Relaxed structures from a DFT study of Sr on Zr's site next to interstitial H in ZrO2 (P21/c)

They can include metastable forms, forms that only their symmetry keeps from distorting, and reference structures, such as a clean host or a free molecule. Many lattices were held, and may come from another functional. Learned potentials proposed many of the starting structures, and made any amorphous part.

A supercell with the defect (1 H, 48 O, 1 Sr and 23 Zr atoms, charge -1), relaxed in r2SCAN:
73
Lattice="-6.0151 5.2249 5.2704 -6.0151 -5.2249 5.2704 3.43 0 10.5114" pbc="T T T"
O -3.504 0.87 3.474
Zr -1.772 -0.212 3.736
Zr -4.706 2.383 4.164
O -2.945 -1.788 4.403
O -1.105 1.259 5.159
O -5.779 -1.271 5.381
O -0.651 -1.281 5.383
O -5.743 3.967 5.388
O -3.978 -3.446 6.123
O -3.934 1.753 6.099
Zr -2.207 -2.409 6.376
Zr -2.197 2.825 6.363
Zr -5.105 0.227 6.808
Zr 0.032 0.208 6.794
O -3.357 -0.848 7.045
O -6.694 -3.885 7.821
O -6.677 1.348 7.79
O -1.557 1.353 7.778
O -1.064 -1.346 8.004
O -6.216 3.887 8.027
O -6.021 -1.373 8.06
O -4.369 -4.388 8.721
O 0.745 0.822 8.723
O -4.357 0.872 8.718
O -9.304 1.05 8.837
H -8.715 1.831 8.889
Zr -7.629 -0.331 9.023
Zr -2.629 -0.228 9.003
Zr 2.524 -0.214 8.965
Zr -5.491 -2.87 9.45
Zr -5.553 2.4 9.425
O -8.975 -1.708 9.718
O -3.799 -1.736 9.722
O -3.899 3.509 9.695
O -7.103 1.239 10.421
O -1.984 1.223 10.407
O -6.604 -1.306 10.646
O -1.473 -1.26 10.64
O -4.793 -3.476 11.377
O -4.803 1.739 11.355
O 0.316 1.787 11.356
Zr -3.024 -2.421 11.638
Zr -3.08 2.816 11.609
Zr -0.828 0.217 12.041
Zr -11.133 0.202 12.084
Zr -5.971 0.206 12.058
O -9.388 -0.871 12.338
O -4.229 -0.876 12.335
O 0.955 -0.787 12.302
O -4.236 4.393 12.285
O -7.544 1.333 13.01
O -2.412 1.297 13.025
O -2.487 -3.783 13.187
O -7.046 -1.349 13.225
O -1.89 -1.314 13.271
O -2.038 3.76 13.317
O -5.248 0.84 13.993
Zr -3.512 -0.213 14.243
Zr -8.632 -0.229 14.259
Zr -6.428 -2.832 14.674
Zr -1.389 -2.772 14.728
Zr -6.404 2.41 14.705
O -4.637 3.485 14.896
O -4.668 -1.765 14.965
O -8.077 1.344 15.564
O -2.838 -3.994 15.717
O -7.616 -1.42 15.737
O -2.825 1.259 15.664
O -5.63 1.957 16.565
Zr -3.922 2.856 16.848
Zr -3.916 -2.441 16.904
Sr -6.811 0.132 17.276
O -4.845 -0.932 17.699

A supercell with the defect (1 H, 48 O, 1 Sr and 23 Zr atoms, charge -1), relaxed in HSE06:
73
Lattice="-6.0151 5.2249 5.2704 -6.0151 -5.2249 5.2704 3.43 0 10.5114" pbc="T T T"
O -3.485 0.901 3.445
Zr -1.775 -0.215 3.736
Zr -4.816 -2.772 4.221
Zr -4.698 2.382 4.166
O -2.96 -1.761 4.434
O -1.091 1.263 5.149
O -5.792 -1.278 5.391
O -0.663 -1.282 5.391
O -5.755 3.964 5.396
O -3.961 -3.473 6.097
O -3.916 1.725 6.075
Zr -2.21 -2.404 6.377
Zr -2.203 2.828 6.365
Zr -5.099 0.23 6.811
Zr 0.034 0.215 6.792
O -3.372 -0.874 7.074
O -6.682 -3.89 7.81
O -6.666 1.34 7.778
O -1.545 1.352 7.77
O -1.074 -1.34 8.014
O -6.227 3.889 8.034
O -6.033 -1.362 8.07
O -4.353 -4.359 8.693
O -4.338 0.9 8.691
O 0.77 0.866 8.682
O -9.283 1.083 8.814
H -8.694 1.854 8.89
Zr -7.636 -0.336 9.03
Zr -2.632 -0.23 9.004
Zr 2.521 -0.213 8.959
Zr -5.486 -2.868 9.446
Zr -5.548 2.398 9.423
O -3.813 -1.711 9.747
O -3.92 3.538 9.723
O -8.993 -1.68 9.762
O -7.09 1.244 10.412
O -1.969 1.22 10.397
O -6.619 -1.306 10.652
O -1.484 -1.27 10.656
O -4.775 -3.503 11.344
O -4.783 1.709 11.32
O 0.343 1.739 11.315
Zr -3.03 -2.42 11.64
Zr -3.088 2.817 11.607
Zr -0.826 0.217 12.042
Zr -11.129 0.205 12.084
Zr -5.968 0.212 12.058
O 0.927 -0.833 12.341
O -4.256 4.365 12.312
O -9.407 -0.899 12.37
O -4.247 -0.905 12.362
O -7.534 1.332 12.999
O -2.399 1.294 13.012
O -2.474 -3.779 13.184
O -7.058 -1.342 13.233
O -1.906 -1.309 13.285
O -2.054 3.756 13.326
O -5.221 0.882 13.948
Zr -3.515 -0.212 14.24
Zr -8.639 -0.232 14.258
Zr -6.427 -2.834 14.675
Zr -6.401 2.407 14.705
O -4.668 3.543 14.935
O -4.698 -1.719 15.004
O -8.063 1.346 15.552
O -2.827 -3.99 15.709
O -7.632 -1.428 15.742
O -2.807 1.261 15.651
O -5.588 1.903 16.514
Zr -3.925 2.863 16.841
Zr -3.921 -2.443 16.902
Sr -6.807 0.129 17.274
O -4.892 -1.007 17.76

A supercell with the defect (1 H, 48 O, 1 Sr and 23 Zr atoms, charge -1), relaxed in PBEsol:
73
Lattice="-6.0151 5.2249 5.2704 -6.0151 -5.2249 5.2704 3.43 0 10.5114" pbc="T T T"
O -3.496 0.876 3.465
Zr -1.769 -0.22 3.733
Zr -4.707 2.376 4.163
O -2.943 -1.793 4.409
O -1.102 1.26 5.155
O -5.781 -1.272 5.381
O -0.654 -1.28 5.383
O -5.747 3.966 5.388
O -3.972 -3.453 6.116
O -3.926 1.744 6.09
Zr -2.204 -2.403 6.378
Zr -2.197 2.831 6.361
Zr -5.105 0.233 6.808
Zr 0.029 0.218 6.79
O -3.364 -0.857 7.053
O -6.691 -3.889 7.818
O -6.672 1.344 7.786
O -1.555 1.353 7.775
O -1.066 -1.344 8.005
O -6.217 3.885 8.026
O -6.027 -1.372 8.057
O -4.361 -4.38 8.712
O 0.756 0.841 8.704
O -4.347 0.88 8.707
O -9.294 1.066 8.832
Zr -7.632 -0.332 9.026
Zr -2.626 -0.235 9.002
Zr 2.523 -0.218 8.965
H -8.711 1.87 8.955
Zr -5.495 -2.876 9.447
Zr -5.553 2.393 9.423
O -8.981 -1.702 9.733
O -3.807 -1.728 9.728
O -3.907 3.52 9.705
O -7.1 1.241 10.421
O -1.978 1.223 10.404
O -6.606 -1.306 10.647
O -1.475 -1.263 10.643
O -4.792 1.725 11.338
O 0.333 1.766 11.339
O -4.784 -3.487 11.362
Zr -3.023 -2.413 11.635
Zr -3.082 2.822 11.607
Zr -0.828 0.223 12.04
Zr -11.132 0.207 12.084
Zr -5.971 0.212 12.057
O -9.395 -0.879 12.349
O -4.237 -0.889 12.344
O 0.941 -0.809 12.318
O -4.249 4.38 12.296
O -7.54 1.333 13.008
O -2.407 1.297 13.02
O -2.487 -3.782 13.185
O -7.048 -1.348 13.228
O -1.893 -1.314 13.273
O -2.046 3.758 13.317
O -5.231 0.858 13.97
Zr -3.509 -0.219 14.24
Zr -8.629 -0.235 14.259
Zr -6.431 -2.839 14.675
Zr -1.396 -2.781 14.727
Zr -6.405 2.403 14.702
O -4.655 3.51 14.913
O -4.68 -1.747 14.982
O -8.074 1.345 15.56
O -2.837 -3.995 15.715
O -7.618 -1.418 15.742
O -2.819 1.258 15.659
O -5.611 1.93 16.539
Zr -3.92 2.862 16.845
Zr -3.911 -2.433 16.906
Sr -6.816 0.141 17.282
O -4.876 -0.963 17.727

A supercell with the defect (1 H, 48 O, 1 Sr and 23 Zr atoms, charge -1), relaxed in RPBE:
73
Lattice="-6.0151 5.2249 5.2704 -6.0151 -5.2249 5.2704 3.43 0 10.5114" pbc="T T T"
O -3.527 0.833 3.508
Zr -1.771 -0.215 3.733
Zr -4.712 2.378 4.163
O -2.928 -1.821 4.369
O -1.119 1.254 5.166
O -5.763 -1.264 5.372
O -0.64 -1.276 5.376
O -5.733 3.971 5.379
O -3.954 1.786 6.127
O -3.997 -3.415 6.155
Zr -2.208 -2.408 6.374
Zr -2.194 2.826 6.358
Zr -5.11 0.23 6.808
Zr 0.029 0.208 6.797
O -3.34 -0.816 7.013
O -6.707 -3.879 7.83
O -6.684 1.359 7.799
O -1.568 1.358 7.783
O -1.055 -1.353 7.997
O -6.207 3.884 8.018
O -6.005 -1.385 8.054
O -4.377 0.841 8.749
O -4.389 -4.424 8.753
O 0.721 0.78 8.765
O -9.326 1.01 8.874
H -8.741 1.807 8.922
Zr -7.619 -0.331 9.018
Zr -2.628 -0.229 9.002
Zr 2.525 -0.221 8.966
Zr -5.557 2.401 9.427
Zr -5.492 -2.876 9.453
O -3.781 -1.766 9.693
O -8.953 -1.742 9.668
O -3.876 3.475 9.661
O -7.112 1.232 10.429
O -1.997 1.225 10.414
O -6.589 -1.303 10.641
O -1.464 -1.252 10.63
O -4.813 -3.446 11.412
O -4.824 1.776 11.393
O 0.285 1.844 11.402
Zr -3.02 -2.421 11.638
Zr -3.074 2.82 11.609
Zr -0.827 0.222 12.039
Zr -11.136 0.203 12.085
Zr -5.972 0.209 12.059
O -9.366 -0.836 12.299
O -4.21 -0.845 12.305
O 0.98 -0.741 12.262
O -4.215 4.427 12.254
O -7.556 1.337 13.017
O -2.425 1.301 13.033
O -2.498 -3.788 13.187
O -7.035 -1.356 13.218
O -1.877 -1.321 13.26
O -2.022 3.761 13.308
O -5.276 0.796 14.036
Zr -3.511 -0.217 14.243
Zr -8.627 -0.23 14.256
Zr -6.427 -2.831 14.673
Zr -1.398 -2.775 14.725
Zr -6.408 2.408 14.705
O -4.639 -1.811 14.927
O -4.611 3.432 14.857
O -8.089 1.336 15.573
O -2.849 -3.999 15.722
O -7.602 -1.409 15.733
O -2.839 1.255 15.672
O -5.663 2.002 16.604
Zr -3.924 2.854 16.849
Zr -3.912 -2.435 16.907
Sr -6.804 0.133 17.276
O -4.787 -0.855 17.635
